Relaxed structures: amorphous Si14Te86

A learned potential made each cell by melting and quenching, and DFT then relaxed it at 0 K.

A cell of the glass, with its volume free (Si14Te86), relaxed in r2SCAN+rVV10:
100
Lattice="15.2811 0 0 0 15.2811 0 0 0 15.2811" pbc="T T T"
Si 10.651 5.07 0.232
Te 4.825 11.492 0.223
Te 1.482 3.784 0.487
Te 9.604 10.664 0.547
Si 4.013 3.744 0.638
Te 13.146 8.279 0.903
Te 8.162 8.175 1.035
Te 7.826 12.825 1.099
Te 12.985 1.593 1.428
Te 2.509 14.714 1.621
Te 10.056 14.43 1.887
Si 7.93 2.986 1.982
Te 6.611 0.84 2.102
Te 0.301 8.193 2.315
Te 3.874 7.85 2.488
Si 10.827 5.177 2.568
Te 5.935 9.649 2.624
Te 4.017 12.644 2.79
Te 4.168 3.835 3.143
Te 6.739 4.871 3.238
Te 10.088 2.871 3.358
Te 13.135 4.939 3.549
Te 9.51 7.152 3.491
Te 15.036 12.764 3.534
Te 12.735 15.037 3.627
Te 2.117 1.209 3.808
Te 1.71 10.65 3.962
Te 13.93 7.502 4.547
Te 11.594 10.751 4.585
Te 7.889 11.654 4.654
Te 8.305 14.971 4.826
Te 2.356 6.967 5.492
Si 13.754 11.712 5.488
Te 14.918 0.331 5.55
Te 3.946 0.534 5.839
Te 6.459 7.551 5.788
Te 0.933 4.579 5.878
Te 8.175 2.149 6.23
Te 10.542 5.611 6.187
Te 15.273 9.81 6.19
Si 9.89 11.765 6.155
Te 3.781 10.496 6.385
Te 10.404 14.21 6.595
Te 5.933 12.159 6.766
Te 13.573 2.367 6.927
Si 4.402 6.671 6.965
Te 12.184 7.569 7.323
Te 4.747 4.202 7.378
Te 8.088 5.998 7.563
Te 13.552 13.13 7.593
Si 2.318 3.691 7.792
Te 6.57 0.481 7.863
Te 2.002 1.153 7.907
Te 9.668 10.048 8.006
Te 14.293 6.153 8.751
Te 3.753 8.218 8.906
Te 6.95 9.746 8.912
Te 12.889 10.747 8.937
Te 2.116 12.841 9.013
Te 14.639 1.896 9.395
Te 9.391 3.827 9.578
Te 4.838 13.166 9.681
Te 0.154 9.984 10.005
Te 8.236 13.17 9.973
Te 10.726 1.032 10.08
Te 1.48 4.564 10.086
Si 6.598 1.387 10.267
Te 7.766 7.582 10.427
Si 14.229 7.868 10.64
Te 3.687 6.161 10.808
Si 8.459 0.185 11.037
Te 6.787 3.762 11.008
Te 11.765 8.386 11.049
Te 4.353 0.625 11.097
Te 0.734 13.645 11.297
Te 12.08 14.138 11.363
Te 10.913 4.813 11.673
Te 2.87 9.946 11.935
Te 8.937 11.599 12.204
Te 5.591 10.827 12.445
Te 11.949 2.346 12.534
Te 4.119 3.158 12.453
Te 0.008 7.18 12.832
Te 12.513 10.412 12.778
Si 1.77 11.966 12.949
Te 6.745 8.404 13.026
Si 10.292 13.589 13.063
Te 8.601 0.109 13.516
Te 0.96 2.048 13.695
Te 3.487 13.522 13.968
Si 14.257 9.151 14.077
Te 10.408 7.396 14.53
Te 12.87 4.172 14.642
Te 5.191 5.656 14.721
Te 5.252 1.826 14.829
Te 14.6 0.135 14.925
Te 8.592 3.741 14.899
Te 0.346 11.155 14.912
Te 3.368 7.666 15.064
Te 11.595 13.05 15.197

A cell of the glass, with its volume free (Si14Te86), relaxed in r2SCAN+rVV10:
100
Lattice="15.3873 0 0 0 15.3873 0 0 0 15.3873" pbc="T T T"
Te 3.81 1.441 0.902
Te 8.642 11.534 0.863
Te 4.928 11.221 0.955
Te 13.071 11.969 1.044
Te 8.827 0.23 1.078
Te 8.27 7.252 1.146
Te 1.763 9.885 1.154
Te 12.886 0.96 1.283
Te 15.183 7.775 1.402
Te 1.272 13.664 1.526
Te 12.395 5.811 1.577
Te 6.245 3.563 2.021
Te 0.423 4.117 2.12
Si 7.87 13.537 2.211
Te 5.337 13.695 2.24
Te 3.653 6.366 2.387
Te 10.607 7.88 2.507
Si 8.061 1.935 2.784
Te 15.078 1.587 2.865
Te 9.96 3.605 3.212
Te 8.513 10.189 3.465
Te 5.873 7.265 3.84
Te 13.667 5.891 4.068
Te 14.698 13.558 4.095
Si 6.418 4.822 4.254
Te 11.906 13.11 4.253
Te 11.461 0.512 4.521
Te 8.658 12.773 4.564
Te 7.036 0.704 4.721
Te 12.83 9.85 4.671
Te 0.042 10.644 4.782
Te 3.813 10.72 5.198
Te 2.594 5.391 5.391
Te 3.203 0.107 5.498
Te 8.584 4.39 5.51
Te 12.523 3.971 5.745
Te 1.293 2.239 5.913
Te 4.86 3.932 6.015
Te 0.971 8.156 6.197
Te 5.082 12.911 6.343
Te 9.417 0.5 6.359
Te 8.191 7.532 6.575
Te 14.825 0.47 7.198
Si 2.956 9.342 7.166
Te 14.529 4.772 7.416
Te 12.5 13.227 7.421
Te 12.151 10.371 7.462
Te 10.84 7.347 7.597
Si 3.222 14.145 7.609
Te 7.477 9.961 7.696
Te 1.157 12.755 7.917
Te 4.293 7.457 8.21
Te 2.381 2.853 8.615
Te 6.981 14.929 8.711
Te 7.54 3.743 8.914
Si 2.438 10.803 8.927
Si 0.476 1.364 9.317
Te 13.568 6.48 9.432
Si 5.749 9.161 9.369
Te 10.476 1.103 9.603
Te 9.083 12.556 9.665
Te 4.083 14.96 9.895
Si 7.969 1.485 9.968
Te 4.646 11.357 10.019
Te 0.827 6.095 10.141
Te 9.959 8.197 10.172
Te 13.08 13.641 10.203
Te 0.693 9.78 10.447
Te 11.186 10.673 10.37
Te 14.053 2.473 10.714
Si 10.672 14.233 10.727
Te 1.401 15.192 11.066
Te 8.381 5.075 11.236
Te 11.079 4.597 11.307
Si 0.365 4.085 11.626
Te 4.175 5.231 11.598
Te 6.16 7.974 11.571
Te 2.641 2.805 11.693
Te 7.415 1.737 12.447
Te 2.293 8.844 12.519
Te 8.308 9.266 12.796
Te 13.469 7.026 13.011
Te 6.03 14.829 12.986
Te 0.349 12.271 13.14
Te 10.448 14.326 13.245
Te 11.348 2.642 13.28
Te 7.991 12.88 13.518
Te 5.047 11.656 13.685
Te 14.955 4.84 13.923
Te 5.538 5.038 13.971
Te 9.381 6.929 13.968
Si 0.828 10.027 14.192
Te 14.136 0.254 14.318
Te 12.202 10.208 14.509
Si 14.273 8.774 14.63
Te 2.761 14.744 14.814
Te 4.579 7.321 15.248
Si 14.797 13.346 15.208
Te 10.059 3.911 15.284
Te 2.26 3.536 15.373

A cell of the glass, with its volume free (Si14Te86), relaxed in r2SCAN+rVV10:
100
Lattice="15.3571 0 0 0 15.3571 0 0 0 15.3571" pbc="T T T"
Te 12.558 0.997 0.216
Te 12.524 5.552 0.257
Te 5.486 9.192 0.386
Te 8.969 14.312 0.779
Te 7.326 5.142 0.891
Te 5.348 12.022 0.943
Te 5.443 15.354 0.885
Te 2.49 4.297 1.175
Te 10.676 7.266 1.503
Te 2.96 0.698 1.919
Te 14.281 2.301 1.997
Te 0.585 8.787 1.951
Si 9.204 5.495 2.516
Te 9.231 10.542 2.623
Si 10.124 12.968 2.629
Te 6.558 3.203 2.741
Te 14.449 6.493 2.749
Te 12.589 13.223 2.688
Te 2.022 13.542 2.666
Te 10.121 3.137 2.813
Te 5.043 8.958 3.177
Te 0.926 4.515 3.506
Te 4.093 6.449 3.737
Te 12.606 3.836 3.792
Te 12.762 9.261 4.05
Te 1.577 10.079 4.162
Si 6.154 5.043 4.46
Te 8.212 6.518 4.615
Te 4.195 13.159 4.562
Te 9.374 14.134 4.755
Te 10.331 10.111 5.18
Te 0.645 15.158 5.152
Te 14.582 10.765 5.628
Te 6.75 1.415 5.678
Te 3.17 2.744 5.655
Te 7.137 10.648 5.726
Te 12.013 7.007 5.947
Te 11.913 13.684 5.9
Si 5.497 3.557 6.214
Si 2.616 14.077 6.286
Te 14.519 5.63 6.432
Te 9.103 2.824 6.466
Te 13.02 1.719 6.959
Te 6.265 8.475 7.234
Te 5.805 12.595 7.249
Te 1.412 8.376 7.483
Te 1.501 12.184 7.55
Te 3.763 10.482 7.743
Te 0.216 0.906 7.824
Te 1.52 3.792 7.928
Te 11.013 5.048 7.93
Te 3.623 0.298 8.044
Si 13.308 4.047 8.002
Te 3.047 6.264 8.186
Te 8.588 7.411 8.346
Te 9.695 12.388 8.447
Te 11.422 14.788 8.432
Te 5.848 4.167 8.64
Si 7.96 2.716 8.725
Te 11.672 10.268 8.843
Te 7.414 0.442 9.702
Si 9.616 9.126 9.904
Te 0.45 9.29 9.941
Te 13.385 7.883 10.026
Te 14.633 3.946 10.103
Te 3.991 13.712 10.071
Te 8.058 11.033 10.385
Te 9.505 3.588 10.563
Te 4.277 8.323 10.922
Te 15.206 13.295 10.963
Te 1.824 1.522 11.447
Te 12.675 1.485 11.405
Si 2.029 14.43 11.488
Si 8.651 1.452 11.672
Te 10.263 7.511 11.803
Te 2.936 6.033 12.038
Te 6.725 8.085 12.107
Te 11.892 11.28 12.12
Si 12.416 8.792 12.216
Te 3.661 10.766 12.405
Te 4.554 1.834 12.498
Te 6.96 5.07 12.46
Te 10.534 15.343 12.537
Te 6.8 13.663 12.843
Te 14.125 14.445 13.262
Te 0.018 10.449 13.352
Si 12.761 2.71 13.64
Te 7.354 2.279 13.678
Te 14.843 4.17 13.725
Te 10.828 4.334 13.71
Te 2.7 13.632 13.821
Si 4.83 15.018 13.76
Te 4.697 5.663 14.058
Te 13.878 8.133 14.19
Te 2.572 9.575 14.661
Te 8.686 10.398 14.656
Te 11.451 11.354 14.843
Te 1.261 2.347 14.998
Si 7.507 12.559 15.05
Te 14.351 12.279 15.262

A cell of the glass, with its volume free (Si14Te86), relaxed in r2SCAN+rVV10:
100
Lattice="15.3647 0 0 0 15.3647 0 0 0 15.3647" pbc="T T T"
Te 13.537 8.954 0.127
Te 7.151 13.199 0.245
Te 9.063 11.282 0.622
Te 9.887 3.667 1.009
Si 14.971 2.367 1.086
Te 7.585 5.215 1.231
Te 8.366 0.257 1.258
Te 5.355 7.715 1.41
Te 14.988 15.21 1.495
Te 1.95 3.265 1.632
Te 11.23 8.547 1.578
Te 10.951 15.029 1.92
Te 5.39 3.604 1.981
Te 2.698 7.765 2.235
Te 4.575 0.267 2.306
Te 12.882 5.665 2.358
Te 3.44 13.119 2.42
Te 13.333 3.008 2.909
Te 6.941 9.121 3.228
Te 11.533 11.908 3.444
Te 1.633 5.628 3.889
Te 14.709 7.207 3.924
Te 0.078 11.665 4.062
Te 7.834 13.513 4.129
Te 0.408 0.317 4.156
Te 9.345 5.725 4.236
Te 11.676 9.249 4.293
Si 1.771 13.55 4.276
Si 5.701 3.74 4.493
Te 3.778 9.637 4.483
Te 11.317 0.118 4.708
Te 7.855 2.546 5.017
Si 7.425 7.271 4.951
Te 6.19 0.178 5.089
Te 3.66 2.515 5.439
Te 5.29 6.028 5.437
Si 11.138 13.109 5.594
Te 1.32 9.869 5.745
Te 14.733 4.073 5.967
Te 5.079 11.654 6.041
Te 11.177 6.276 6.315
Te 8.842 12.489 6.486
Te 3.076 13.728 6.461
Te 7.981 8.6 7.018
Te 13.496 1.886 7.15
Te 10.817 3.092 7.176
Te 0.908 0.461 7.474
Te 12.81 12.766 7.469
Te 9.779 0.559 7.585
Te 12.087 10.12 7.647
Si 9.328 6.679 8.001
Te 4.058 3.343 8.111
Te 1.769 6.531 8.118
Si 0.385 4.401 8.254
Te 14.833 8.122 8.42
Te 4.223 10.325 8.5
Te 8.004 4.604 8.614
Si 1.713 2.492 8.732
Te 6.137 14.116 8.849
Te 6.426 11.549 9.683
Te 10.047 10.073 9.774
Te 13.814 4.425 9.862
Te 1.388 12.976 10.011
Te 6.257 6.256 10.065
Te 10.531 7.396 10.095
Te 9.351 0.935 10.337
Te 13.144 0.321 10.427
Te 4.081 15.26 10.431
Te 9.52 13.64 10.956
Te 2.98 9.534 11.087
Si 0.141 15.001 11.086
Te 1.43 1.843 11.205
Te 14.554 8.244 11.175
Te 5.399 2.163 11.437
Te 2.287 5.575 11.376
Te 13.201 11.726 11.366
Si 15.097 5.773 11.544
Si 11.927 13.876 11.732
Si 2.327 11.813 12.125
Te 10.908 4.175 12.189
Te 7.827 9.81 12.379
Te 6.625 5.597 12.673
Te 4.422 12.947 13.009
Te 4.482 8.625 13.258
Te 10.236 10.822 13.502
Si 14.503 12.285 13.457
Te 0.39 14.482 13.528
Si 14.289 5.218 13.696
Te 11.947 6.217 13.73
Te 8.489 7.441 13.661
Te 9.604 2.375 14.004
Te 0.961 10.701 14.008
Te 5.587 1.678 14.117
Te 14.106 2.702 14.096
Te 2.468 4.837 14.078
Te 11.906 14.666 14.153
Te 4.632 10.902 14.883
Te 0.483 6.608 15.084
Te 12.744 12.146 15.236
Te 3.043 1.125 15.254

A cell of the glass, with its volume free (Si14Te86), relaxed in r2SCAN+rVV10:
100
Lattice="15.4194 0 0 0 15.4194 0 0 0 15.4194" pbc="T T T"
Te 14.107 0.639 0.053
Si 13.558 6.45 0.317
Te 12.328 4.23 0.462
Te 1.982 14.16 0.634
Te 5.873 3.54 0.887
Te 9.763 1.87 1.108
Te 0.493 6.08 1.225
Si 4.381 1.591 1.503
Te 2.118 2.666 1.535
Te 2.806 11.694 1.733
Te 12.008 7.732 1.839
Te 10.918 11.137 1.846
Te 8.132 15.149 1.767
Te 8.817 5.845 1.95
Te 13.598 10.249 2.135
Te 11.774 13.806 2.146
Si 8.075 3.448 2.172
Te 4.24 6.392 2.213
Te 14.45 13.142 2.387
Te 7.475 11.898 2.514
Te 6.268 9.312 2.777
Te 3.086 8.725 3.237
Te 4.826 0.234 3.571
Te 0.432 7.725 3.568
Te 12.656 1.287 3.981
Si 2.282 3.215 3.984
Si 9.4 6.025 4.429
Te 7.999 2.658 4.571
Te 15.322 3.75 4.572
Te 3.904 4.982 4.666
Te 1.055 15.026 4.789
Te 11.514 4.733 4.901
Si 2.982 1.215 5.009
Te 8.801 12.176 4.979
Te 11.235 14.504 4.954
Te 9.764 8.423 5.126
Te 12.737 7.468 5.249
Si 14.785 1.398 5.291
Te 6.905 8.716 5.335
Te 12.962 10.581 5.291
Te 0.376 10.512 5.612
Te 7.401 5.133 5.653
Te 4.852 12.518 5.813
Te 7.348 14.445 5.848
Te 3.381 10.128 6.542
Te 4.146 1.272 7.26
Te 10.564 3.059 7.318
Te 14.573 1.215 7.799
Te 2.345 7.205 7.829
Te 0.049 5.635 7.917
Te 3.232 3.782 8.039
Te 13.301 7.418 7.998
Te 0.262 12.285 7.952
Te 12.194 10.529 8.105
Te 6.032 11.527 8.124
Te 9.916 12.164 8.127
Te 11.443 14.594 8.105
Te 12.979 3.371 8.566
Te 8.586 7.965 8.656
Si 2.299 11.015 8.687
Te 7.325 14.033 8.682
Te 9.701 0.971 9.303
Te 5.992 7.329 9.445
Te 7.242 4.044 9.506
Te 3.692 12.879 9.681
Te 1.269 14.492 9.961
Te 1.912 8.904 10.111
Te 2.314 2.996 10.708
Te 4.574 0.917 10.852
Te 0.092 4.971 10.997
Si 9.422 7.879 11.047
Te 5.701 9.43 11.244
Te 13.581 0.434 11.295
Si 5.906 2.895 11.368
Te 11.099 9.695 11.382
Te 7.201 12.631 11.54
Te 10.598 5.663 11.565
Te 9.783 13.444 11.627
Si 8.343 4.609 11.739
Te 14.552 11.135 11.76
Te 4.249 4.719 12.121
Te 11.944 2.274 12.525
Si 7.619 8.377 12.529
Te 7.961 2.353 12.806
Te 1.62 10.692 12.798
Te 1.47 14.343 12.802
Te 6.901 6.046 13.349
Si 14.444 14.682 13.377
Te 13.696 7.524 13.461
Te 0.476 3.891 13.661
Te 13.355 12.43 13.891
Te 11.093 8.924 14.081
Si 13.679 2.838 14.251
Te 1.192 8.254 14.306
Te 9.99 13.544 14.323
Te 8.244 9.949 14.355
Te 7.255 14.257 14.683
Te 4.054 8.219 14.789
Te 4.245 0.022 14.946
Te 4.773 10.841 15.314

A cell of the glass, with its volume free (Si14Te86), relaxed in r2SCAN+rVV10:
100
Lattice="15.4482 0 0 0 15.4482 0 0 0 15.4482" pbc="T T T"
Te 3.658 0.476 0.126
Te 0.349 0.099 0.233
Te 6.793 5.979 0.168
Te 0.663 3.752 0.278
Te 14.069 9.482 0.52
Te 11.709 7.908 0.913
Te 12.742 11.901 0.96
Te 10.17 1.601 1.077
Si 7.247 11.548 1.12
Te 1.254 13.02 1.166
Te 8.215 13.898 1.192
Te 4.798 7.446 1.565
Te 13.299 3.843 1.859
Te 8.668 9.911 2.416
Te 11.27 14.892 2.356
Te 4.196 3.908 2.486
Te 5.119 11.493 2.49
Si 1.679 4.181 2.585
Te 7.713 4.236 2.835
Te 1.333 10.169 3.184
Te 13.668 0.608 3.288
Te 0.871 6.435 3.342
Te 4.416 15.166 3.421
Te 10.29 5.565 3.528
Si 6.572 9.935 3.849
Te 14.133 9.467 3.948
Te 7.526 1.748 3.982
Te 1.728 14.311 3.976
Si 3.627 2.017 4.071
Te 14.004 5.161 4.203
Te 5.653 7.605 4.167
Te 1.113 2.422 4.327
Te 14.068 13.49 4.417
Te 11.128 3.133 4.785
Te 2.419 11.775 5.134
Te 7.666 13.343 5.088
Te 9.83 7.421 5.355
Te 10.937 11.322 5.455
Te 6.789 10.959 6.182
Si 6.697 2.421 6.316
Te 4.184 2.449 6.5
Te 11.109 15.24 6.525
Si 9.655 13.153 6.624
Te 14.1 8.925 6.73
Te 7.636 4.7 6.825
Si 9.909 3.62 6.97
Te 14.987 12.933 7.03
Te 3.973 9.554 7.256
Te 0.677 5.086 7.524
Si 12.223 10.476 7.457
Te 13.692 2.032 7.574
Te 3.962 13.801 7.778
Si 9.765 1.442 7.932
Te 7.364 0.732 8.076
Te 3.337 5.7 8.214
Te 11.374 5.209 8.275
Te 10.688 8.921 8.783
Te 12.944 12.489 8.835
Si 3.75 11.502 8.855
Te 9.035 12.933 9.105
Te 1.7 1.633 9.31
Te 14.618 0.067 9.425
Si 12.402 3.214 9.41
Te 2.804 8.084 9.459
Te 1.334 11.247 9.533
Te 14.724 6.286 9.561
Te 4.4 2.844 9.948
Si 2.976 14.96 9.851
Te 6.965 9.307 10.027
Si 9.205 10.574 9.977
Te 10.629 1.633 10.296
Te 5.252 11.27 10.913
Te 14.146 3.834 11.141
Te 7.954 3.879 11.103
Te 4.755 0.48 11.397
Te 1.683 13.375 11.391
Te 5.562 5.249 11.761
Te 14.01 0.91 12.035
Te 2.048 4.578 12.084
Te 12.398 7.219 12.198
Te 0.938 7.193 12.395
Te 12.632 10.039 12.412
Te 8.137 14.711 12.352
Te 9.987 10.787 12.465
Te 9.529 7.353 12.661
Te 6.469 7.45 13.232
Te 1.916 0.598 13.316
Te 9.423 4.634 13.28
Te 10.694 14.234 13.414
Te 11.518 1.343 14.086
Te 13.485 13.134 14.069
Te 6.737 11.003 14.175
Te 0.737 11.428 14.259
Te 3.247 4.2 14.494
Te 4.889 13.175 14.545
Si 6.959 14.668 14.577
Te 6.107 1.574 14.9
Te 12.807 5.88 14.946
Te 3.068 9.895 14.857
Te 1.884 7.454 15.011
